Relaxed structures: P63/mmc CuS(0001) on P31c Si3N4(10-10)

11 cells of CuS(0001) on 3 of Si3N4(10-10), with [14-50] along [1-213]; the film is strained by +1.2% and −4.1% in the plane and +0.7% along its normal. The learned potential PET-MAD placed the film on the substrate, for up to three pairs of terminations. DFT then relaxed up to 6 Å on each side of the interface, with the rest of the substrate held and the rest of the film rigid, and the same atoms of each slab alone.

The strained slab of P63/mmc CuS(0001) alone (66 Cu and 66 S atoms), relaxed in r2SCAN+rVV10:
132
Lattice="5.6136 7.7442 0 -11.2272 7.7442 0 0 0 28.8" pbc="T T F"
S -8.274 8.379 6.779
Cu -8.723 9.987 8.21
Cu -9.476 7.267 8.265
Cu -6.746 7.809 8.267
Cu -1.183 1.941 8.441
Cu -3.84 4.887 8.432
Cu -0.051 5.374 8.428
Cu 3.548 6.124 8.443
Cu -2.832 8.273 8.437
Cu 0.828 9.009 8.411
Cu -1.718 11.891 8.436
Cu -5.214 11.2 8.46
S -3.196 2.775 8.622
S -2.086 6.209 8.619
S 1.494 6.934 8.613
S -1.213 9.776 8.621
S 0.552 3.29 8.665
S -5.839 5.744 8.664
S 5.153 7.61 8.661
S -4.877 9.024 8.668
S -7.347 11.716 8.667
S -3.723 12.771 8.68
S -8.269 8.343 10.412
S -3.195 2.741 10.779
S 0.424 3.374 10.802
S -5.77 5.58 10.802
S -2.147 6.236 10.775
S 1.433 6.937 10.769
S 5.013 7.663 10.8
S -4.742 9.078 10.807
S -1.157 9.771 10.779
S -7.257 11.844 10.798
S -3.68 12.622 10.812
Cu -1.586 4.155 11.51
Cu 1.959 4.866 11.519
Cu -7.777 6.43 11.521
Cu -4.159 6.998 11.513
Cu -0.581 7.698 11.515
Cu 2.99 8.409 11.506
Cu -10.142 9.035 11.508
Cu -6.839 9.703 11.525
Cu -3.173 10.532 11.503
Cu 0.4 11.246 11.505
Cu -5.715 13.322 11.513
Cu -1.005 2.106 13.813
S -1.554 4.172 13.811
Cu -3.557 4.922 13.813
S 2.019 4.876 13.811
Cu 0.016 5.626 13.813
S -7.678 6.284 13.811
Cu 3.588 6.33 13.813
Cu -9.681 7.034 13.813
S -4.105 6.988 13.811
Cu -6.108 7.738 13.813
S -0.533 7.692 13.811
Cu -2.536 8.442 13.813
S 3.039 8.396 13.811
S -10.229 9.1 13.811
Cu 1.036 9.146 13.813
S -6.657 9.804 13.811
S -3.085 10.508 13.811
Cu -8.66 10.554 13.813
S 0.488 11.212 13.811
Cu -5.088 11.258 13.813
Cu -1.515 11.962 13.813
S -5.636 13.324 13.811
Cu -1.528 4.212 16.139
Cu 2.044 4.916 16.139
Cu -7.652 6.324 16.139
Cu -4.08 7.028 16.139
Cu -0.508 7.732 16.139
Cu 3.064 8.436 16.139
Cu -10.204 9.14 16.139
Cu -6.632 9.844 16.139
Cu -3.059 10.548 16.139
Cu 0.513 11.252 16.139
Cu -5.611 13.364 16.139
S -3.092 2.764 16.86
S 0.481 3.469 16.86
S -5.643 5.581 16.86
S -2.071 6.285 16.86
S 1.501 6.989 16.86
S 5.074 7.693 16.86
S -8.195 8.397 16.86
S -4.623 9.101 16.86
S -1.05 9.805 16.86
S -7.174 11.917 16.86
S -3.602 12.621 16.86
S -3.098 2.752 18.953
S 0.474 3.456 18.953
S -5.65 5.568 18.953
S -2.077 6.272 18.953
S 1.495 6.976 18.953
S 5.067 7.68 18.953
S -8.201 8.384 18.953
S -4.629 9.088 18.953
S -1.057 9.792 18.953
S -7.181 11.904 18.953
S -3.608 12.608 18.953
Cu -1.091 2.008 19.721
Cu -3.642 4.824 19.721
Cu -0.07 5.528 19.721
Cu 3.502 6.232 19.721
Cu -9.766 6.936 19.721
Cu -6.194 7.64 19.721
Cu -2.622 8.344 19.721
Cu 0.951 9.048 19.721
Cu -8.746 10.456 19.721
Cu -5.173 11.16 19.721
Cu -1.601 11.864 19.721
Cu 0.904 1.262 22.023
S -1.1 2.011 21.998
Cu -1.648 4.078 22.023
S -3.651 4.827 21.998
Cu 1.924 4.782 22.023
S -0.079 5.531 21.998
Cu -7.772 6.19 22.023
S 3.493 6.235 21.998
S -9.775 6.939 21.998
Cu -4.2 6.894 22.023
S -6.203 7.643 21.998
Cu -0.627 7.598 22.023
S -2.631 8.347 21.998
Cu 2.945 8.302 22.023
S 0.942 9.051 21.998
Cu -6.751 9.71 22.023
Cu -3.179 10.414 22.023
S -8.754 10.459 21.998
Cu 0.393 11.118 22.023
S -5.182 11.163 21.998
S -1.61 11.867 21.998
Cu -5.731 13.23 22.023

The interface (66 Cu, 144 N, 66 S and 108 Si atoms), relaxed in r2SCAN+rVV10:
384
Lattice="5.6136 7.7442 0 -11.2272 7.7442 0 0 0 50.4" pbc="T T F"
N -4.771 6.242 7.144
N 0.843 6.242 7.144
N -4.771 13.986 7.144
N -9.709 9.035 7.327
N -4.096 9.035 7.327
N 1.518 9.035 7.327
N -2.829 3.973 7.725
N 2.784 3.973 7.725
N -2.829 11.717 7.725
Si -10.549 7.752 7.835
Si -4.936 7.752 7.835
Si 0.678 7.752 7.835
Si -3.775 5.329 8.027
Si 1.839 5.329 8.027
Si -3.774 13.073 8.027
Si 1.753 2.566 8.336
Si -3.86 10.31 8.336
Si 1.753 10.31 8.336
Si -1.454 3.574 8.994
Si -7.068 11.318 8.994
Si -1.454 11.318 8.994
N 0.137 2.799 9.231
N -5.476 10.543 9.231
N 0.137 10.543 9.231
N -5.782 7.744 9.377
N -0.168 7.744 9.377
N 5.445 7.744 9.377
N -2.599 2.407 9.534
N -8.212 10.151 9.534
N -2.599 10.151 9.534
N -4.07 5.553 9.7
N 1.544 5.553 9.7
N -4.07 13.297 9.7
N -6.954 5.07 9.899
N -1.34 5.07 9.899
N -6.954 12.814 9.899
Si -5.631 6.179 10.154
Si -0.017 6.179 10.154
Si -5.631 13.924 10.154
Si -0.034 1.431 10.422
Si -5.647 9.175 10.422
Si -0.034 9.175 10.422
Si -2.817 5.232 10.817
Si 2.796 5.232 10.817
Si -2.817 12.976 10.817
Si -2.828 2.238 11.184
Si -8.442 9.982 11.184
Si -2.828 9.982 11.184
N -9.785 8.925 11.396
N -4.171 8.925 11.396
N 1.443 8.925 11.396
N -1.266 1.651 11.683
N -6.88 9.395 11.683
N -1.266 9.395 11.683
N -3.12 3.848 11.787
N 2.494 3.848 11.787
N -5.433 6.541 11.842
N 0.181 6.541 11.842
N -3.12 11.592 11.787
N -5.433 14.285 11.842
N -8.233 6.516 11.937
N -2.62 6.516 11.937
N 2.994 6.516 11.937
Si -9.64 7.454 12.298
Si -4.027 7.454 12.298
Si 1.587 7.454 12.298
Si -6.78 6.429 12.884
Si -1.166 6.429 12.884
Si 4.447 6.429 12.884
Si -1.166 1.629 13.427
Si -6.78 9.373 13.427
Si -1.166 9.373 13.427
Si -2.808 4.094 13.455
Si 2.806 4.094 13.455
Si -2.808 11.838 13.455
N -6.89 4.9 13.7
N -1.277 4.9 13.7
N -6.89 12.644 13.7
N -2.589 2.452 13.984
N 0.218 2.452 14.026
N -9.584 7.744 14.005
N -6.777 7.744 14.005
N -3.97 7.744 14.005
N -1.163 7.744 14.005
N 1.644 7.744 14.005
N 4.45 7.744 14.005
N -8.203 10.196 13.984
N -5.396 10.196 14.026
N -2.589 10.196 13.984
N 0.218 10.196 14.026
N -4.083 4.9 14.31
N 1.53 4.9 14.31
N -4.083 12.644 14.31
Si -5.615 4.094 14.555
Si -0.001 4.094 14.555
Si -9.587 9.373 14.583
Si -3.973 9.373 14.583
Si 1.64 9.373 14.583
Si -5.615 11.838 14.555
Si -3.973 6.429 15.126
Si 1.64 6.429 15.126
Si -3.973 14.173 15.126
Si -6.78 7.431 15.704
Si -1.166 7.431 15.704
Si 4.447 7.431 15.704
N -8.203 6.536 16.139
N -5.396 6.5 16.118
N -2.589 6.536 16.139
N 0.218 6.5 16.118
N 3.024 6.536 16.139
N -5.396 14.244 16.118
N -0.316 3.872 16.241
N -5.929 11.616 16.241
N -0.316 11.616 16.241
N -9.697 9.431 16.316
N -4.083 9.431 16.316
N 1.53 9.431 16.316
N -1.277 1.158 16.621
N -6.89 8.902 16.621
N -1.277 8.902 16.621
Si -0.001 2.301 16.892
Si -5.615 10.045 16.892
Si -0.001 10.045 16.892
Si -5.615 5.221 17.275
Si -0.001 5.221 17.275
Si -5.615 12.966 17.275
Si -8.422 9.093 17.441
Si -2.808 9.093 17.441
Si 2.806 9.093 17.441
Si -8.422 6.173 17.825
Si -2.808 6.173 17.825
Si 2.806 6.173 17.825
N -4.083 5.03 18.096
N 1.53 5.03 18.096
N -4.083 12.774 18.096
N -6.89 5.559 18.401
N -1.277 5.559 18.401
N -6.89 13.303 18.401
N -8.736 7.744 18.476
N -3.123 7.744 18.476
N 2.491 7.744 18.476
N -2.589 2.628 18.599
N 0.218 2.664 18.578
N -8.203 10.372 18.599
N -5.396 10.409 18.578
N -2.589 10.372 18.599
N 0.218 10.409 18.578
Si -3.973 3.558 19.012
Si 1.64 3.558 19.012
Si -3.973 11.303 19.012
Si -1.166 2.557 19.59
Si -6.78 10.301 19.59
Si -1.166 10.301 19.59
Si -6.78 5.501 20.134
Si -1.166 5.501 20.134
Si -6.78 13.245 20.134
Si -8.422 7.966 20.162
Si -2.808 7.966 20.162
Si 2.806 7.966 20.162
N -1.277 1.028 20.406
N -6.89 8.772 20.406
N -1.277 8.772 20.406
N -3.97 3.872 20.712
N -1.163 3.872 20.712
N 1.644 3.872 20.712
N -8.203 6.324 20.691
N -5.396 6.324 20.733
N -2.589 6.324 20.691
N 0.218 6.324 20.733
N 3.025 6.324 20.691
N -6.777 11.616 20.712
N -3.97 11.616 20.712
N -1.163 11.616 20.712
N -5.396 14.068 20.733
N -9.697 8.772 21.017
N -4.083 8.772 21.017
N 1.53 8.772 21.017
Si -0.001 0.222 21.261
Si -3.973 5.501 21.29
Si 1.64 5.501 21.29
Si -5.615 7.966 21.261
Si -0.001 7.966 21.261
Si -3.973 13.245 21.29
Si 1.618 2.559 21.828
Si -3.987 10.306 21.818
Si 1.61 10.298 21.836
Si -1.184 3.565 22.407
Si -6.807 11.31 22.404
Si -1.144 11.324 22.411
N 0.193 2.614 22.823
N -2.615 2.673 22.835
N -8.232 10.415 22.849
N -5.428 10.38 22.789
N -2.598 10.478 22.804
N -5.956 7.727 22.932
N 0.195 10.351 22.852
N -4.041 5.56 23.015
N 1.554 5.551 23.033
N -0.314 7.728 22.953
N 5.309 7.729 22.964
N -4.057 13.302 23.039
N -1.242 5.017 23.319
N -6.831 5.051 23.345
N -6.904 12.767 23.337
Si -5.537 6.194 23.629
Si 0.029 6.173 23.636
Si -5.621 13.876 23.587
Si -5.625 9.085 23.925
Si -0.081 1.364 23.981
Si -0.059 9.056 24.045
Si -2.759 5.241 24.144
Si 2.817 5.321 24.202
Si -2.741 12.972 24.156
Si -2.822 10.064 24.449
Si -2.913 2.305 24.5
Si -8.435 10.096 24.524
N -4.09 8.937 24.639
N 1.475 8.906 24.84
N -9.741 8.952 24.829
N -1.355 1.727 25.091
N -6.899 9.449 25.07
N -1.395 9.363 25.127
N -3.108 3.891 25.189
N 2.544 3.908 25.246
N -3.021 11.627 25.209
N -2.47 6.461 25.293
N 0.287 6.482 25.312
N -8.103 6.592 25.265
N -5.233 6.588 25.284
N 3.092 6.604 25.319
N -5.348 14.188 25.284
Si -9.561 7.372 25.374
Si -3.758 7.554 25.689
Si 1.635 7.455 25.923
Si -6.594 6.445 26.326
Si -1.059 6.324 26.384
Si 4.492 6.471 26.395
Si -2.386 3.917 26.733
Si -2.156 11.59 26.691
Si -1.585 1.382 26.763
Si -2.017 8.809 26.783
Si -6.972 9.112 26.754
Si -7.999 11.651 26.813
N -6.761 5.018 27.144
N -1.107 4.83 27.202
N -6.915 12.784 27.285
N -6.459 7.729 27.414
N 4.816 7.834 27.357
N -2.615 2.444 27.467
N -1.066 7.618 27.516
N -8.058 10.113 27.468
N -2.375 10.236 27.577
Cu 0.953 7.68 28.254
Cu -0.225 4.414 29.047
Cu -3.477 3.449 29.111
Cu 3.433 5.108 29.119
Cu -6.072 6.496 29.2
Cu -2.394 7.166 29.171
Cu 4.646 8.377 29.332
Cu -8.659 9.373 29.281
Cu -1.51 10.575 29.358
S -4.01 5.625 29.624
Cu -3.993 13.436 29.695
S 2.846 7.158 29.799
S 0.488 9.822 29.821
Cu -5.098 9.958 29.756
S 1.865 3.694 29.867
S -10.132 7.83 29.925
S -1.484 2.745 30.041
S -0.462 6.423 30.037
S -5.717 12.068 29.954
S -1.94 12.688 29.982
S -6.707 8.485 30.106
S -3.081 9.145 30.1
S -4.069 5.607 31.807
S 3.003 7.123 31.933
S 0.518 9.836 31.93
S 1.975 3.649 31.975
S -10.166 7.787 32.042
S -1.47 2.842 32.107
S -0.494 6.349 32.089
S -5.639 12.027 32.066
S -2.024 12.654 32.079
S -6.685 8.506 32.175
S -3.108 9.095 32.173
Cu -5.572 4.177 32.723
Cu -2.133 4.917 32.729
Cu -6.211 14.137 32.74
Cu 0.553 2.106 32.776
Cu 1.532 5.684 32.79
Cu -8.205 6.965 32.797
Cu -4.681 7.572 32.756
Cu -1.031 8.443 32.771
Cu 2.509 9.162 32.751
Cu -7.265 10.627 32.771
Cu -3.632 11.224 32.777
S 0.452 2.097 35.086
Cu -3.669 3.459 35.087
S -5.672 4.209 35.086
Cu -0.097 4.163 35.087
S -2.1 4.913 35.086
Cu 3.476 4.867 35.087
S 1.473 5.617 35.086
Cu -6.221 6.275 35.087
S -8.224 7.025 35.086
Cu -2.648 6.979 35.087
S -4.651 7.729 35.086
Cu 0.924 7.683 35.087
S -1.079 8.433 35.086
Cu 4.496 8.387 35.087
Cu -8.772 9.091 35.087
S 2.493 9.137 35.086
Cu -5.2 9.795 35.087
S -7.203 10.545 35.086
Cu -1.628 10.499 35.087
S -3.631 11.249 35.086
Cu -4.179 13.315 35.087
S -6.182 14.065 35.086
Cu 0.427 2.057 37.414
Cu -5.697 4.169 37.414
Cu -2.125 4.873 37.414
Cu 1.447 5.577 37.414
Cu -8.249 6.985 37.414
Cu -4.677 7.689 37.414
Cu -1.104 8.393 37.414
Cu 2.468 9.097 37.414
Cu -7.228 10.505 37.414
Cu -3.656 11.209 37.414
Cu -6.208 14.025 37.414
S -1.582 2.8 38.135
S 1.99 3.504 38.135
S -4.134 5.616 38.135
S -0.562 6.32 38.135
S 3.011 7.024 38.135
S -10.258 7.728 38.135
S -6.686 8.432 38.135
S -3.113 9.136 38.135
S 0.459 9.84 38.135
S -5.665 11.952 38.135
S -2.093 12.656 38.135
S -1.576 2.813 40.227
S 1.996 3.517 40.227
S -4.128 5.629 40.227
S -0.555 6.333 40.227
S 3.017 7.037 40.227
S -10.252 7.741 40.227
S -6.679 8.445 40.227
S -3.107 9.149 40.227
S 0.465 9.853 40.227
S -5.659 11.965 40.227
S -2.086 12.669 40.227
Cu -1.032 0.741 40.996
Cu -3.583 3.557 40.996
Cu -0.011 4.261 40.996
Cu 3.561 4.965 40.996
Cu -6.135 6.373 40.996
Cu -2.563 7.077 40.996
Cu 1.01 7.781 40.996
Cu -8.687 9.189 40.996
Cu -5.114 9.893 40.996
Cu -1.542 10.597 40.996
Cu -4.094 13.413 40.996
S -1.023 0.738 43.272
Cu 0.546 2.191 43.298
S -3.575 3.554 43.272
Cu -5.578 4.303 43.298
S -0.002 4.258 43.272
Cu -2.005 5.007 43.298
S 3.57 4.962 43.272
Cu 1.567 5.711 43.298
S -6.126 6.37 43.272
Cu -8.129 7.119 43.298
S -2.554 7.074 43.272
Cu -4.557 7.823 43.298
S 1.018 7.778 43.272
Cu -0.985 8.527 43.298
S -8.678 9.186 43.272
Cu 2.588 9.231 43.298
S -5.106 9.89 43.272
Cu -7.108 10.639 43.298
S -1.533 10.594 43.272
Cu -3.536 11.343 43.298
S -4.085 13.41 43.272
Cu -6.088 14.159 43.298
